Relaxed structures from a DFT study of Bi on Ge's site at the 30° Shockley partial in Ge (Fd-3m)

They can include metastable forms and reference structures, such as a clean host or a free molecule. Learned potentials proposed many of the starting structures, and made any amorphous part.

The defect in the dipole's cell (BiGe575, charge +1), relaxed in r2SCAN:
576
Lattice="21.4749 -19.7064 0.976 20.3655 19.7064 -0.8394 0 0 16.0607" pbc="T T T"
Ge 12.515 9.421 -0.337
Ge 28.76 10.277 -0.296
Ge 17.223 6.144 -0.163
Ge 26.488 6.965 -0.193
Ge 26.468 9.417 -0.199
Ge 14.855 10.231 -0.215
Ge 14.883 12.7 -0.192
Ge 21.924 2.857 -0.058
Ge 17.276 3.686 -0.094
Ge 24.181 6.14 -0.137
Ge 19.544 6.958 -0.134
Ge 19.525 9.416 -0.149
Ge 21.844 10.234 -0.146
Ge 21.853 12.692 -0.114
Ge 17.222 13.513 -0.124
Ge 24.167 13.515 -0.143
Ge 24.206 15.972 -0.076
Ge 17.286 15.973 -0.046
Ge 19.624 16.806 -0.022
Ge 19.74 -0.419 0.086
Ge 15.198 0.406 0.072
Ge 22.037 0.402 0.061
Ge 12.934 -0.427 0.152
Ge 12.97 -2.897 0.285
Ge 26.887 -2.871 0.267
Ge 29.329 -6.952 0.425
Ge 10.747 -6.296 0.457
Ge 31.665 -6.097 0.527
Ge 10.741 -3.89 0.458
Ge 31.67 -3.601 0.464
Ge 8.406 -7.003 0.578
Ge 6.141 -2.892 0.701
Ge 34.048 -2.857 0.876
Ge 6.204 -0.407 0.878
Ge 3.948 0.429 0.976
Ge 41.3 -0.428 1.11
Ge 39.016 0.414 1.169
Ge 4.236 2.887 1.203
Ge 34.289 -0.415 1.344
Ge 6.604 3.688 1.282
Ge 6.649 6.155 1.369
Ge 32.371 2.884 1.529
Ge 34.631 3.77 1.469
Ge 34.591 6.213 1.524
Ge 8.998 6.939 1.58
Ge 29.932 7.054 1.63
Ge 11.348 10.265 1.641
Ge 13.712 6.136 1.747
Ge 29.933 9.49 1.679
Ge 9.6 -0.651 1.793
Ge 11.434 2.811 1.753
Ge 13.754 3.671 1.832
Ge 27.664 3.703 1.83
Ge 27.654 6.161 1.811
Ge 16.04 6.957 1.829
Ge 16.03 9.421 1.808
Ge 25.31 10.231 1.818
Ge 25.312 12.681 1.845
Ge 18.453 2.861 1.938
Ge 25.378 2.859 1.915
Ge 20.763 3.68 1.942
Ge 20.708 6.136 1.883
Ge 23.02 6.957 1.871
Ge 23 9.411 1.859
Ge 18.358 10.235 1.856
Ge 18.377 12.696 1.887
Ge 20.702 13.517 1.903
Ge 30.084 -0.411 2.009
Ge 25.541 0.403 2.014
Ge 20.755 15.975 1.978
Ge 23.077 16.807 1.957
Ge 16.284 -0.419 2.134
Ge 23.241 -0.423 2.059
Ge 11.749 0.384 2.133
Ge 18.583 0.408 2.091
Ge 18.774 -16.82 2.19
Ge 21.095 -15.987 2.172
Ge 21.142 -13.528 2.246
Ge 21.064 -3.693 2.208
Ge 16.421 -2.874 2.224
Ge 23.376 -2.877 2.213
Ge 16.536 -12.685 2.304
Ge 23.468 -12.709 2.263
Ge 16.53 -10.233 2.329
Ge 23.481 -10.248 2.295
Ge 18.842 -9.418 2.29
Ge 25.811 -9.436 2.344
Ge 18.813 -6.964 2.278
Ge 25.797 -6.973 2.323
Ge 14.175 -6.159 2.345
Ge 21.126 -6.148 2.267
Ge 14.128 -3.706 2.291
Ge 28.08 -3.69 2.32
Ge 32.254 0.59 2.349
Ge 28.126 -6.154 2.405
Ge 9.581 -3.007 2.432
Ge 30.404 -2.837 2.399
Ge 30.493 -10.282 2.511
Ge 11.899 -9.449 2.452
Ge 11.883 -7.011 2.478
Ge 32.845 -6.955 2.571
Ge 7.252 -6.21 2.611
Ge 7.276 -3.773 2.655
Ge 35.196 -6.176 2.783
Ge 7.579 0.377 2.801
Ge 35.247 -3.711 2.868
Ge 37.614 -2.903 2.947
Ge 2.834 -0.427 2.977
Ge 0.55 0.415 3.038
Ge 37.907 -0.444 3.173
Ge 35.648 0.384 3.272
Ge 7.802 2.824 3.271
Ge 35.712 2.869 3.446
Ge 10.177 6.08 3.624
Ge 33.482 7.058 3.564
Ge 10.173 3.584 3.686
Bi 31.095 3.905 3.676
Ge 31.097 6.553 3.693
Ge 12.511 6.937 3.726
Ge 12.516 9.421 3.68
Ge 28.783 10.248 3.733
Ge 26.492 6.977 3.823
Ge 26.474 9.427 3.816
Ge 14.853 10.236 3.803
Ge 14.876 12.707 3.832
Ge 28.655 2.794 3.88
Ge 14.947 2.854 3.884
Ge 17.269 3.678 3.924
Ge 24.24 3.684 3.933
Ge 17.216 6.138 3.854
Ge 24.189 6.14 3.877
Ge 19.538 6.955 3.882
Ge 19.524 9.414 3.866
Ge 21.843 10.235 3.87
Ge 21.86 12.694 3.898
Ge 17.216 13.514 3.899
Ge 24.178 13.516 3.87
Ge 24.226 15.975 3.934
Ge 28.881 0.346 4.001
Ge 21.939 2.86 3.961
Ge 17.272 15.975 3.982
Ge 19.609 16.806 4.001
Ge 19.791 -0.413 4.088
Ge 26.605 -0.448 4.08
Ge 15.073 0.402 4.122
Ge 22.089 0.406 4.066
Ge 22.226 -16.819 4.171
Ge 17.646 -15.982 4.225
Ge 24.564 -15.987 4.195
Ge 17.596 -3.689 4.232
Ge 24.545 -3.712 4.246
Ge 19.897 -2.868 4.205
Ge 12.765 -0.453 4.232
Ge 17.675 -13.525 4.292
Ge 24.622 -13.527 4.274
Ge 19.991 -12.704 4.264
Ge 26.961 -12.716 4.341
Ge 19.993 -10.246 4.296
Ge 15.389 -9.399 4.348
Ge 22.313 -9.431 4.3
Ge 15.353 -6.954 4.341
Ge 22.287 -6.974 4.285
Ge 24.609 -6.166 4.314
Ge 17.658 -6.141 4.287
Ge 12.971 -2.9 4.308
Ge 26.86 -2.89 4.288
Ge 13.09 -10.222 4.431
Ge 26.986 -10.247 4.366
Ge 29.334 -6.953 4.44
Ge 29.326 -9.436 4.489
Ge 10.7 -6.167 4.484
Ge 31.674 -6.104 4.538
Ge 10.683 -3.705 4.491
Ge 31.689 -3.61 4.476
Ge 8.405 -7.011 4.601
Ge 6.184 -2.922 4.707
Ge 6.401 -0.456 4.823
Ge 34.083 -2.878 4.876
Ge 4.1 0.408 4.94
Ge 32.32 0.588 4.932
Ge 41.234 -0.429 5.172
Ge 38.948 0.412 5.247
Ge 4.258 2.877 5.206
Ge 34.47 -0.45 5.255
Ge 6.618 3.679 5.277
Ge 6.659 6.149 5.373
Ge 34.636 3.78 5.488
Ge 34.595 6.219 5.559
Ge 9.004 6.937 5.59
Ge 11.347 10.267 5.657
Ge 11.403 2.793 5.783
Ge 32.398 2.885 5.767
Ge 13.701 6.123 5.767
Ge 27.646 6.165 5.825
Ge 16.033 6.949 5.845
Ge 29.928 7.063 5.783
Ge 16.028 9.414 5.821
Ge 29.934 9.496 5.754
Ge 25.308 10.228 5.836
Ge 30.256 -0.388 5.936
Ge 13.736 3.652 5.852
Ge 27.654 3.71 5.913
Ge 20.711 6.137 5.896
Ge 23.022 6.956 5.885
Ge 22.999 9.409 5.873
Ge 18.358 10.229 5.87
Ge 18.382 12.691 5.899
Ge 25.307 12.677 5.867
Ge 20.707 13.515 5.915
Ge 18.458 2.862 5.951
Ge 25.372 2.86 5.966
Ge 20.767 3.681 5.957
Ge 20.764 15.974 5.985
Ge 23.088 16.808 5.963
Ge 16.322 -0.42 6.099
Ge 23.214 -0.425 6.111
Ge 18.612 0.409 6.074
Ge 25.504 0.403 6.088
Ge 18.765 -16.821 6.217
Ge 21.088 -15.985 6.194
Ge 21.06 -3.694 6.228
Ge 16.426 -2.875 6.232
Ge 23.371 -2.879 6.233
Ge 21.137 -13.526 6.266
Ge 16.54 -12.682 6.315
Ge 23.463 -12.703 6.282
Ge 16.53 -10.231 6.348
Ge 23.482 -10.242 6.312
Ge 18.842 -9.418 6.31
Ge 18.811 -6.964 6.299
Ge 25.803 -6.965 6.338
Ge 21.123 -6.15 6.287
Ge 14.135 -3.709 6.313
Ge 28.096 -3.672 6.332
Ge 11.574 0.358 6.256
Ge 11.9 -9.452 6.447
Ge 25.813 -9.43 6.362
Ge 11.887 -7.016 6.444
Ge 14.181 -6.161 6.355
Ge 28.137 -6.143 6.416
Ge 30.434 -2.822 6.402
Ge 30.495 -10.283 6.525
Ge 32.839 -6.953 6.593
Ge 7.245 -6.216 6.633
Ge 9.548 -2.996 6.582
Ge 7.253 -3.781 6.703
Ge 35.185 -6.167 6.811
Ge 35.23 -3.698 6.908
Ge 2.903 -0.424 6.934
Ge 7.392 0.415 6.926
Ge 37.59 -2.892 6.974
Ge 0.618 0.416 7.008
Ge 37.751 -0.422 7.24
Ge 9.529 -0.645 7.257
Ge 7.766 2.847 7.305
Ge 35.45 0.444 7.359
Ge 35.691 2.911 7.487
Ge 10.167 6.084 7.644
Ge 33.44 7.022 7.588
Ge 10.154 3.591 7.708
Ge 31.14 3.707 7.737
Ge 31.149 6.172 7.705
Ge 12.506 6.937 7.743
Ge 12.515 9.421 7.694
Ge 26.487 6.966 7.846
Ge 26.468 9.418 7.834
Ge 14.855 10.231 7.816
Ge 28.76 10.277 7.764
Ge 14.883 12.701 7.842
Ge 14.962 2.853 7.896
Ge 28.857 2.878 7.885
Ge 17.276 3.686 7.937
Ge 17.223 6.143 7.868
Ge 24.181 6.14 7.896
Ge 19.544 6.958 7.897
Ge 19.525 9.416 7.882
Ge 21.844 10.234 7.886
Ge 21.853 12.692 7.916
Ge 17.222 13.514 7.907
Ge 24.167 13.515 7.889
Ge 29.064 0.433 7.957
Ge 21.924 2.857 7.983
Ge 24.22 3.686 7.964
Ge 17.285 15.975 7.986
Ge 24.206 15.971 7.955
Ge 19.624 16.806 8.009
Ge 19.74 -0.419 8.118
Ge 26.755 -0.42 8.063
Ge 15.198 0.405 8.103
Ge 22.037 0.402 8.096
Ge 22.242 -16.819 8.179
Ge 24.578 -15.989 8.199
Ge 19.886 -2.873 8.223
Ge 12.934 -0.427 8.183
Ge 17.643 -15.981 8.253
Ge 17.669 -13.522 8.313
Ge 24.629 -13.528 8.282
Ge 19.987 -12.702 8.282
Ge 19.998 -10.243 8.313
Ge 22.317 -9.425 8.317
Ge 22.298 -6.967 8.3
Ge 24.621 -6.152 8.329
Ge 17.641 -6.148 8.305
Ge 17.584 -3.693 8.25
Ge 24.563 -3.693 8.259
Ge 12.97 -2.897 8.317
Ge 26.886 -2.871 8.3
Ge 26.969 -12.724 8.351
Ge 26.988 -10.252 8.38
Ge 13.053 -10.237 8.45
Ge 15.365 -9.424 8.366
Ge 15.335 -6.974 8.36
Ge 29.326 -9.436 8.503
Ge 29.329 -6.952 8.457
Ge 10.747 -6.296 8.492
Ge 10.741 -3.89 8.49
Ge 31.669 -3.6 8.5
Ge 8.406 -7.002 8.62
Ge 31.664 -6.096 8.559
Ge 6.141 -2.892 8.732
Ge 34.041 -2.838 8.909
Ge 6.204 -0.407 8.908
Ge 3.948 0.429 9.007
Ge 41.3 -0.428 9.141
Ge 39.017 0.415 9.203
Ge 4.238 2.887 9.232
Ge 6.606 3.688 9.312
Ge 34.266 -0.389 9.378
Ge 6.65 6.155 9.399
Ge 34.571 3.77 9.524
Ge 34.592 6.208 9.572
Ge 8.998 6.939 9.611
Ge 29.952 7.018 9.705
Ge 29.943 9.458 9.726
Ge 11.348 10.267 9.672
Ge 9.6 -0.65 9.823
Ge 11.433 2.811 9.783
Ge 32.267 2.998 9.768
Ge 13.712 6.136 9.777
Ge 27.663 6.156 9.837
Ge 16.03 9.42 9.838
Ge 13.752 3.671 9.862
Ge 27.701 3.702 9.898
Ge 20.709 6.136 9.915
Ge 16.04 6.957 9.859
Ge 23.021 6.957 9.905
Ge 22.999 9.411 9.891
Ge 18.358 10.235 9.886
Ge 25.31 10.23 9.852
Ge 18.377 12.697 9.917
Ge 25.312 12.68 9.876
Ge 20.702 13.517 9.933
Ge 18.45 2.86 9.971
Ge 25.409 2.862 9.96
Ge 20.76 3.68 9.978
Ge 20.756 15.975 10.008
Ge 23.077 16.807 9.987
Ge 23.247 -0.421 10.092
Ge 30.092 -0.399 10.052
Ge 18.583 0.407 10.123
Ge 25.547 0.407 10.051
Ge 18.783 -16.819 10.229
Ge 21.101 -15.986 10.204
Ge 21.066 -3.691 10.24
Ge 23.378 -2.874 10.245
Ge 16.284 -0.42 10.165
Ge 11.748 0.385 10.164
Ge 21.144 -13.527 10.277
Ge 16.533 -12.684 10.336
Ge 23.469 -12.708 10.294
Ge 23.483 -10.246 10.326
Ge 18.84 -9.418 10.322
Ge 18.814 -6.964 10.31
Ge 21.126 -6.147 10.299
Ge 14.128 -3.709 10.322
Ge 16.42 -2.875 10.256
Ge 16.529 -10.234 10.362
Ge 25.812 -9.434 10.375
Ge 25.799 -6.97 10.354
Ge 14.173 -6.163 10.377
Ge 28.127 -6.15 10.436
Ge 28.084 -3.684 10.352
Ge 30.405 -2.826 10.43
Ge 32.242 0.636 10.386
Ge 30.494 -10.281 10.541
Ge 11.896 -9.454 10.488
Ge 11.882 -7.016 10.511
Ge 9.581 -3.006 10.464
Ge 32.845 -6.953 10.602
Ge 7.251 -6.207 10.647
Ge 7.275 -3.77 10.688
Ge 35.194 -6.168 10.812
Ge 7.579 0.378 10.832
Ge 35.242 -3.7 10.898
Ge 37.611 -2.898 10.977
Ge 2.834 -0.427 11.008
Ge 0.551 0.416 11.069
Ge 37.899 -0.44 11.202
Ge 35.643 0.399 11.3
Ge 7.802 2.825 11.302
Ge 35.709 2.884 11.475
Ge 33.432 7.016 11.595
Ge 10.173 3.584 11.716
Ge 31.093 3.893 11.718
Ge 10.177 6.08 11.655
Ge 31.094 6.298 11.721
Ge 12.516 9.421 11.71
Ge 12.511 6.937 11.757
Ge 26.476 9.421 11.846
Ge 14.853 10.238 11.832
Ge 28.786 10.241 11.764
Ge 14.944 2.853 11.914
Ge 28.868 2.888 11.898
Ge 17.216 6.138 11.885
Ge 24.196 6.139 11.908
Ge 19.538 6.956 11.913
Ge 26.501 6.97 11.853
Ge 19.523 9.415 11.896
Ge 21.842 10.236 11.9
Ge 14.876 12.709 11.859
Ge 21.859 12.694 11.929
Ge 17.215 13.516 11.928
Ge 24.177 13.516 11.901
Ge 28.902 0.417 12.029
Ge 21.944 2.859 11.991
Ge 17.265 3.678 11.954
Ge 24.246 3.683 11.964
Ge 17.271 15.977 12.01
Ge 24.226 15.975 11.965
Ge 19.609 16.806 12.031
Ge 19.791 -0.416 12.119
Ge 26.637 -0.418 12.11
Ge 22.089 0.406 12.096
Ge 22.233 -16.819 12.201
Ge 24.569 -15.986 12.225
Ge 19.895 -2.87 12.235
Ge 15.072 0.401 12.152
Ge 17.645 -15.979 12.254
Ge 17.679 -13.522 12.322
Ge 24.623 -13.525 12.305
Ge 19.993 -12.701 12.294
Ge 19.996 -10.242 12.326
Ge 22.316 -9.426 12.33
Ge 22.293 -6.968 12.316
Ge 24.615 -6.156 12.345
Ge 17.652 -6.148 12.318
Ge 17.593 -3.695 12.263
Ge 24.558 -3.698 12.277
Ge 12.97 -2.901 12.339
Ge 26.873 -2.866 12.317
Ge 12.765 -0.454 12.262
Ge 26.962 -12.715 12.372
Ge 26.988 -10.245 12.397
Ge 15.37 -9.419 12.379
Ge 15.346 -6.969 12.371
Ge 13.071 -10.259 12.461
Ge 29.327 -9.434 12.519
Ge 29.335 -6.951 12.47
Ge 10.699 -6.169 12.514
Ge 10.682 -3.706 12.521
Ge 31.689 -3.605 12.505
Ge 8.406 -7.016 12.631
Ge 31.674 -6.099 12.569
Ge 6.182 -2.918 12.738
Ge 34.079 -2.86 12.905
Ge 6.401 -0.453 12.854
Ge 4.099 0.41 12.971
Ge 32.314 0.63 12.951
Ge 41.233 -0.429 13.201
Ge 4.259 2.878 13.238
Ge 34.453 -0.426 13.281
Ge 38.948 0.413 13.273
Ge 6.619 3.679 13.308
Ge 6.659 6.149 13.403
Ge 34.594 3.779 13.501
Ge 32.299 2.987 13.601
Ge 34.6 6.215 13.572
Ge 9.004 6.938 13.621
Ge 11.347 10.268 13.687
Ge 11.402 2.793 13.814
Ge 13.7 6.124 13.797
Ge 29.948 7.024 13.766
Ge 29.942 9.462 13.767
Ge 13.735 3.652 13.883
Ge 27.696 3.705 13.898
Ge 20.712 6.137 13.925
Ge 27.658 6.159 13.858
Ge 16.032 6.949 13.875
Ge 23.024 6.956 13.912
Ge 16.027 9.414 13.85
Ge 22.998 9.409 13.902
Ge 18.358 10.23 13.9
Ge 25.308 10.226 13.864
Ge 18.381 12.691 13.929
Ge 25.307 12.676 13.896
Ge 20.707 13.515 13.945
Ge 30.268 -0.373 13.951
Ge 18.455 2.861 13.979
Ge 25.405 2.864 13.98
Ge 20.763 3.681 13.982
Ge 20.763 15.974 14.015
Ge 23.088 16.808 13.993
Ge 16.322 -0.421 14.129
Ge 23.22 -0.421 14.139
Ge 18.611 0.408 14.103
Ge 25.51 0.409 14.112
Ge 18.773 -16.82 14.238
Ge 21.093 -15.984 14.221
Ge 21.139 -13.525 14.295
Ge 16.539 -12.68 14.343
Ge 23.465 -12.702 14.312
Ge 23.484 -10.241 14.342
Ge 18.841 -9.417 14.339
Ge 18.812 -6.963 14.329
Ge 21.124 -6.148 14.317
Ge 14.134 -3.712 14.342
Ge 21.063 -3.692 14.257
Ge 16.425 -2.877 14.261
Ge 23.374 -2.875 14.262
Ge 11.573 0.358 14.286
Ge 16.53 -10.231 14.375
Ge 25.815 -9.427 14.391
Ge 25.806 -6.961 14.368
Ge 14.179 -6.165 14.384
Ge 28.139 -6.137 14.446
Ge 28.102 -3.666 14.36
Ge 30.437 -2.808 14.429
Ge 11.897 -9.458 14.471
Ge 11.886 -7.022 14.472
Ge 30.495 -10.283 14.555
Ge 32.839 -6.952 14.621
Ge 9.548 -2.996 14.612
Ge 7.243 -6.213 14.658
Ge 7.252 -3.778 14.732
Ge 35.185 -6.167 14.837
Ge 35.232 -3.698 14.928
Ge 37.591 -2.892 15.003
Ge 2.902 -0.424 14.964
Ge 0.617 0.416 15.037
Ge 7.392 0.415 14.957
Ge 9.529 -0.644 15.287
Ge 37.752 -0.423 15.267
Ge 7.766 2.847 15.336
Ge 35.451 0.443 15.381
Ge 35.695 2.909 15.476
Ge 33.44 7.021 15.599
Ge 10.154 3.591 15.739
Ge 31.139 3.706 15.664
Ge 10.167 6.084 15.674
Ge 31.149 6.172 15.719
Ge 12.505 6.937 15.773
Ge 14.962 2.854 15.926
Ge 28.86 2.88 15.899
Ge 29.067 0.434 15.973
Ge 24.221 3.686 15.968
Ge 26.758 -0.419 16.09
Ge 22.241 -16.818 16.209
Ge 24.577 -15.989 16.23
Ge 17.645 -15.982 16.264
Ge 17.67 -13.523 16.337
Ge 24.629 -13.528 16.313
Ge 19.987 -12.702 16.312
Ge 19.998 -10.243 16.341
Ge 22.318 -9.425 16.346
Ge 22.298 -6.966 16.33
Ge 17.641 -6.148 16.335
Ge 17.584 -3.693 16.28
Ge 24.564 -3.692 16.288
Ge 19.886 -2.873 16.252
Ge 26.969 -12.724 16.381
Ge 26.988 -10.252 16.409
Ge 15.365 -9.424 16.394
Ge 15.335 -6.974 16.389
Ge 24.621 -6.152 16.358
Ge 13.054 -10.238 16.475
Ge 29.326 -9.436 16.533
